Relaxed structures from a DFT study of CF3 adsorbed on bare α-Al2O3(0001)

They can include metastable forms and reference structures, such as a clean host or a free molecule. Learned potentials proposed many of the starting structures, and made any amorphous part.

A slab (Al56CF3O84, net moment 1 μB), relaxed in r2SCAN+rVV10 with the first 35 atoms held:
144
Lattice="12.5758 0 0 -6.2879 10.891 0 0 0 24" pbc="T T F"
Al 0.001 0 5
Al 8.085 1.556 5
Al 3.594 3.112 5
Al -0.897 4.668 5
Al 7.187 6.224 5
Al 2.696 7.78 5
Al -1.796 9.335 5
O 11.002 0.59 5.137
O 1.299 1.069 5.137
O 3.871 1.453 5.137
O 6.511 2.146 5.137
O 9.383 2.625 5.137
O -0.621 3.009 5.137
O 2.019 3.702 5.137
O 4.892 4.181 5.137
O 7.464 4.565 5.137
O -2.472 5.258 5.137
O 0.401 5.737 5.137
O 2.972 6.121 5.137
O 5.612 6.814 5.137
O -4.091 7.293 5.137
O -1.519 7.677 5.137
O 1.121 8.369 5.137
O 3.994 8.848 5.137
O 6.565 9.233 5.137
O -3.37 9.925 5.137
O -0.498 10.404 5.137
O 2.074 10.789 5.137
Al 5.391 1.038 6.002
Al 0.899 2.594 6.002
Al 8.984 4.149 6.002
Al 4.492 5.705 6.002
Al 0.001 7.261 6.002
Al -4.49 8.817 6.002
Al 3.594 10.373 6.002
Al 2.696 0.52 6.284
Al 10.781 2.075 6.284
Al 6.289 3.631 6.284
Al 1.797 5.186 6.284
Al -2.694 6.742 6.284
Al 5.391 8.298 6.284
Al 0.899 9.854 6.284
O 4.277 0.062 7.282
O 6.792 0.561 7.282
O 9.594 0.934 7.282
O -0.215 1.618 7.28
O 2.301 2.116 7.28
O 5.102 2.49 7.281
O 7.869 3.174 7.282
O 10.383 3.673 7.28
O 0.611 4.046 7.28
O 3.38 4.731 7.28
O 5.894 5.229 7.281
O 8.695 5.602 7.281
O -1.113 6.285 7.282
O 1.403 6.785 7.282
O 4.205 7.158 7.282
O 6.972 7.841 7.281
O -3.088 8.34 7.282
O -0.287 8.713 7.282
O 2.48 9.397 7.282
O 4.996 9.896 7.282
O -4.778 10.267 7.28
Al 0.003 0.001 8.174
Al 8.085 1.557 8.177
Al 3.592 3.114 8.174
Al -0.898 4.666 8.174
Al 7.187 6.224 8.177
Al 2.696 7.78 8.177
Al -1.796 9.335 8.177
Al 5.39 1.038 8.582
Al 0.899 2.594 8.593
Al 8.983 4.15 8.583
Al 4.493 5.706 8.583
Al 0.001 7.26 8.582
Al -4.491 8.816 8.583
Al 3.595 10.373 8.582
O 8.374 0.104 9.479
O 11.175 0.478 9.478
O 1.115 0.968 9.47
O 3.882 1.66 9.478
O 6.683 2.033 9.479
O 9.198 2.533 9.479
O -0.616 3.22 9.47
O 2.199 3.593 9.47
O 4.709 4.089 9.479
O 7.475 4.772 9.479
O -2.301 5.145 9.479
O 0.217 5.643 9.478
O 2.985 6.328 9.479
O 5.786 6.701 9.479
O 8.301 7.199 9.479
O -1.507 7.883 9.479
O 1.294 8.256 9.479
O 3.809 8.756 9.479
O 6.578 9.438 9.479
O -3.198 9.811 9.479
O -0.682 10.312 9.479
Al 2.692 0.521 10.472
Al 10.784 2.078 10.472
Al 6.288 3.631 10.476
Al 1.798 5.182 10.472
Al -2.694 6.742 10.476
Al 5.392 8.299 10.476
Al 0.899 9.854 10.476
Al 0.004 0.004 10.754
Al 8.087 1.557 10.758
Al 3.59 3.114 10.753
Al -0.896 4.664 10.754
Al 7.187 6.224 10.759
Al 2.696 7.778 10.758
Al -1.797 9.337 10.758
O 6.966 0.449 11.623
O 9.608 1.142 11.622
O -0.393 1.53 11.614
O 2.468 2.006 11.613
O 5.111 2.697 11.622
O 7.685 3.081 11.623
O -2.015 3.559 11.626
O 0.624 4.246 11.613
O 3.192 4.635 11.626
O 6.067 5.116 11.624
O 8.707 5.808 11.624
O -1.296 6.189 11.622
O 1.576 6.668 11.622
O 4.216 7.364 11.623
O 6.788 7.748 11.624
O -2.916 8.227 11.623
O -0.276 8.92 11.623
O 2.296 9.304 11.623
O 5.172 9.786 11.622
O -4.767 10.478 11.626
O -2.198 10.861 11.622
Al 5.39 1.039 11.751
Al 8.985 4.149 11.755
Al 4.491 5.704 11.756
Al 0.001 7.26 11.751
Al -4.49 8.818 11.755
Al 3.595 10.373 11.751
Al 0.9 2.594 11.87
C 0.895 2.578 14.265
F 1.04 1.327 14.636
F -0.261 3.071 14.643
F 1.899 3.326 14.658

A slab (Al56CF3O84, net moment 1 μB), relaxed in r2SCAN+rVV10 with the first 35 atoms held:
144
Lattice="12.5758 0 0 -6.2879 10.891 0 0 0 24" pbc="T T F"
Al 0.001 0 5
Al 8.085 1.556 5
Al 3.594 3.112 5
Al -0.897 4.668 5
Al 7.187 6.224 5
Al 2.696 7.78 5
Al -1.796 9.335 5
O 11.002 0.59 5.137
O 1.299 1.069 5.137
O 3.871 1.453 5.137
O 6.511 2.146 5.137
O 9.383 2.625 5.137
O -0.621 3.009 5.137
O 2.019 3.702 5.137
O 4.892 4.181 5.137
O 7.464 4.565 5.137
O -2.472 5.258 5.137
O 0.401 5.737 5.137
O 2.972 6.121 5.137
O 5.612 6.814 5.137
O -4.091 7.293 5.137
O -1.519 7.677 5.137
O 1.121 8.369 5.137
O 3.994 8.848 5.137
O 6.565 9.233 5.137
O -3.37 9.925 5.137
O -0.498 10.404 5.137
O 2.074 10.789 5.137
Al 5.391 1.038 6.002
Al 0.899 2.594 6.002
Al 8.984 4.149 6.002
Al 4.492 5.705 6.002
Al 0.001 7.261 6.002
Al -4.49 8.817 6.002
Al 3.594 10.373 6.002
Al 2.696 0.52 6.284
Al 10.781 2.075 6.284
Al 6.289 3.631 6.284
Al 1.797 5.186 6.284
Al -2.694 6.742 6.284
Al 5.391 8.298 6.284
Al 0.899 9.854 6.284
O 4.277 0.062 7.282
O 6.792 0.561 7.282
O 9.594 0.934 7.282
O -0.215 1.618 7.281
O 2.301 2.116 7.28
O 5.102 2.49 7.282
O 7.869 3.174 7.282
O 10.383 3.673 7.28
O 0.611 4.046 7.28
O 3.38 4.731 7.28
O 5.894 5.229 7.281
O 8.695 5.602 7.282
O -1.113 6.285 7.282
O 1.403 6.785 7.282
O 4.205 7.158 7.282
O 6.972 7.841 7.282
O -3.088 8.34 7.282
O -0.287 8.713 7.282
O 2.481 9.397 7.282
O 4.996 9.896 7.282
O -4.778 10.267 7.28
Al 0.003 0.001 8.174
Al 8.085 1.556 8.177
Al 3.592 3.114 8.174
Al -0.898 4.666 8.174
Al 7.187 6.224 8.177
Al 2.696 7.78 8.177
Al -1.796 9.335 8.177
Al 5.39 1.038 8.582
Al 0.899 2.594 8.593
Al 8.983 4.15 8.583
Al 4.493 5.706 8.583
Al 0.001 7.26 8.582
Al -4.491 8.816 8.583
Al 3.595 10.373 8.582
O 8.375 0.104 9.479
O 11.175 0.478 9.478
O 1.115 0.968 9.47
O 3.882 1.66 9.478
O 6.683 2.032 9.479
O 9.198 2.533 9.479
O -0.616 3.22 9.47
O 2.199 3.593 9.47
O 4.709 4.089 9.479
O 7.475 4.772 9.479
O -2.301 5.145 9.479
O 0.217 5.643 9.478
O 2.985 6.328 9.479
O 5.786 6.7 9.479
O 8.301 7.199 9.479
O -1.507 7.883 9.479
O 1.294 8.255 9.479
O 3.809 8.756 9.479
O 6.578 9.438 9.479
O -3.198 9.811 9.479
O -0.682 10.312 9.479
Al 2.692 0.521 10.472
Al 10.784 2.078 10.472
Al 6.288 3.631 10.476
Al 1.798 5.182 10.472
Al -2.693 6.741 10.476
Al 5.392 8.299 10.476
Al 0.899 9.854 10.476
Al 0.004 0.003 10.754
Al 8.087 1.557 10.758
Al 3.59 3.114 10.754
Al -0.896 4.664 10.754
Al 7.187 6.224 10.759
Al 2.696 7.778 10.759
Al -1.797 9.336 10.758
O 6.966 0.448 11.623
O 9.608 1.142 11.622
O -0.394 1.529 11.613
O 2.468 2.006 11.613
O 5.11 2.697 11.622
O 7.685 3.081 11.623
O -2.015 3.559 11.626
O 0.624 4.245 11.614
O 3.192 4.635 11.626
O 6.067 5.116 11.624
O 8.707 5.808 11.624
O -1.296 6.189 11.622
O 1.576 6.668 11.623
O 4.216 7.364 11.623
O 6.788 7.748 11.624
O -2.915 8.227 11.623
O -0.276 8.92 11.623
O 2.296 9.303 11.623
O 5.172 9.786 11.622
O -4.767 10.478 11.626
O -2.198 10.861 11.622
Al 5.39 1.038 11.751
Al 8.985 4.149 11.756
Al 4.491 5.704 11.756
Al 0.001 7.26 11.751
Al -4.49 8.818 11.755
Al 3.595 10.373 11.751
Al 0.899 2.594 11.869
C 0.896 2.574 14.267
F 1.049 1.324 14.636
F -0.262 3.06 14.649
F 1.898 3.327 14.655

A slab (Al56CF3O84, net moment 1 μB), relaxed in r2SCAN+rVV10 with the first 35 atoms held:
144
Lattice="12.5758 0 0 -6.2879 10.891 0 0 0 24" pbc="T T F"
Al 0.001 0 5
Al 8.085 1.556 5
Al 3.594 3.112 5
Al -0.897 4.668 5
Al 7.187 6.224 5
Al 2.696 7.78 5
Al -1.796 9.335 5
O 11.002 0.59 5.137
O 1.299 1.069 5.137
O 3.871 1.453 5.137
O 6.511 2.146 5.137
O 9.383 2.625 5.137
O -0.621 3.009 5.137
O 2.019 3.702 5.137
O 4.892 4.181 5.137
O 7.464 4.565 5.137
O -2.472 5.258 5.137
O 0.401 5.737 5.137
O 2.972 6.121 5.137
O 5.612 6.814 5.137
O -4.091 7.293 5.137
O -1.519 7.677 5.137
O 1.121 8.369 5.137
O 3.994 8.848 5.137
O 6.565 9.233 5.137
O -3.37 9.925 5.137
O -0.498 10.404 5.137
O 2.074 10.789 5.137
Al 5.391 1.038 6.002
Al 0.899 2.594 6.002
Al 8.984 4.149 6.002
Al 4.492 5.705 6.002
Al 0.001 7.261 6.002
Al -4.49 8.817 6.002
Al 3.594 10.373 6.002
Al 2.695 0.518 6.284
Al 10.78 2.074 6.284
Al 6.289 3.631 6.284
Al 1.798 5.187 6.284
Al -2.694 6.743 6.284
Al 5.392 8.299 6.284
Al 0.899 9.854 6.283
O 4.279 0.065 7.279
O 6.793 0.562 7.281
O 9.593 0.935 7.282
O -0.214 1.618 7.283
O 2.301 2.118 7.282
O 5.103 2.491 7.282
O 7.87 3.173 7.282
O 10.386 3.672 7.283
O 0.611 4.046 7.282
O 3.379 4.73 7.282
O 5.895 5.228 7.282
O 8.697 5.598 7.279
O -1.113 6.284 7.283
O 1.402 6.784 7.283
O 4.204 7.157 7.282
O 6.971 7.842 7.279
O -3.088 8.339 7.279
O -0.287 8.713 7.282
O 2.479 9.397 7.282
O 4.992 9.897 7.279
O -4.778 10.27 7.28
Al 8.085 1.556 8.178
Al 3.594 3.112 8.178
Al -0.897 4.667 8.178
Al 7.191 6.227 8.174
Al 2.696 7.78 8.177
Al -1.799 9.338 8.174
Al 6.289 10.887 8.175
Al 5.39 1.038 8.582
Al 0.9 2.591 8.582
Al 8.983 4.149 8.579
Al 4.494 5.706 8.581
Al -0.001 7.262 8.58
Al -4.49 8.818 8.598
Al 3.594 10.373 8.582
O 8.374 0.104 9.48
O 11.172 0.477 9.481
O 1.115 0.976 9.481
O 3.884 1.66 9.482
O 6.683 2.032 9.48
O 9.199 2.535 9.482
O -0.607 3.216 9.48
O 2.192 3.588 9.48
O 4.708 4.09 9.481
O 7.48 4.768 9.485
O -2.304 5.143 9.485
O 0.214 5.646 9.482
O 2.986 6.327 9.48
O 5.785 6.7 9.478
O 8.301 7.186 9.462
O -1.507 7.883 9.477
O 1.292 8.255 9.481
O 3.809 8.757 9.481
O 6.568 9.446 9.466
O -3.188 9.819 9.464
O -0.681 10.314 9.48
Al 2.692 0.508 10.477
Al 10.783 2.072 10.477
Al 6.289 3.632 10.478
Al 1.798 5.186 10.477
Al -2.702 6.753 10.472
Al 5.402 8.303 10.474
Al 0.896 9.854 10.477
Al 8.085 1.555 10.76
Al 3.593 3.109 10.759
Al -0.899 4.67 10.761
Al 7.191 6.236 10.752
Al 2.7 7.781 10.759
Al -1.808 9.335 10.753
Al -6.28 10.883 10.757
O 6.965 0.447 11.624
O 9.605 1.141 11.624
O -0.397 1.519 11.622
O 2.474 2 11.624
O 5.114 2.698 11.624
O 7.684 3.079 11.624
O -2.016 3.559 11.623
O 0.622 4.253 11.624
O 3.194 4.635 11.623
O 6.073 5.122 11.623
O 8.704 5.816 11.636
O -1.303 6.196 11.625
O 1.578 6.672 11.622
O 4.221 7.367 11.623
O 6.8 7.76 11.608
O -2.933 8.232 11.605
O -0.284 8.922 11.621
O 2.294 9.304 11.623
O 5.173 9.782 11.628
O -4.765 10.464 11.622
O -2.199 10.856 11.628
Al 5.388 1.037 11.742
Al 0.899 2.592 11.746
Al 8.983 4.151 11.716
Al 4.494 5.706 11.736
Al 0.001 7.263 11.732
Al 3.596 10.372 11.743
Al -4.491 8.822 11.931
F -4.43 8.634 13.974
F 7.493 6.58 14.414
F -2.963 7.06 14.439
C -4.171 7.467 14.673
